Relaxed crystal structures

Nb3B2 (P-3m1), relaxed in r2SCAN+rVV10:
{"group": "P-3m1", "cell": {"a": 3.258, "c": 7.52}, "sites": [["Nb", "1a", 0, 0, 0], ["Nb", "2d", "1/3", "2/3", 0.6619], ["B", "2d", "1/3", "2/3", 0.1781]]}

Nb3Mo2 (I4/mmm), relaxed in r2SCAN+rVV10:
{"group": "I4/mmm", "cell": {"a": 3.223, "c": 16.173}, "sites": [["Nb", "2a", 0, 0, 0], ["Nb", "4e", 0, 0, 0.196], ["Mo", "4e", 0, 0, 0.4001]]}

Nb3Mo2 (P-3m1), relaxed in r2SCAN+rVV10:
{"group": "P-3m1", "cell": {"a": 2.799, "c": 12.768}, "sites": [["Nb", "1a", 0, 0, 0], ["Mo", "2d", "1/3", "2/3", 0.1975], ["Nb", "2d", "1/3", "2/3", 0.6037]]}

Nb3Si2 (P4/mbm), relaxed in r2SCAN+rVV10:
{"group": "P4/mbm", "cell": {"a": 6.721, "c": 3.494}, "sites": [["Nb", "2a", 0, 0, 0], ["Nb", "4h", 0.1718, 0.6718, 0.5], ["Si", "4g", 0.3729, 0.8729, 0]]}

Nb3S2 (Pnma), relaxed in r2SCAN+rVV10:
{"group": "Pnma", "cell": {"a": 9.225, "b": 3.239, "c": 10.511}, "sites": [["Nb", "4c", 0.0775, 0.25, 0.142], ["Nb", "4c", 0.2054, 0.25, 0.7803], ["Nb", "4c", 0.3695, 0.25, 0.0544], ["S", "4c", 0.3191, 0.25, 0.4706], ["S", "4c", 0.4646, 0.25, 0.8298]]}
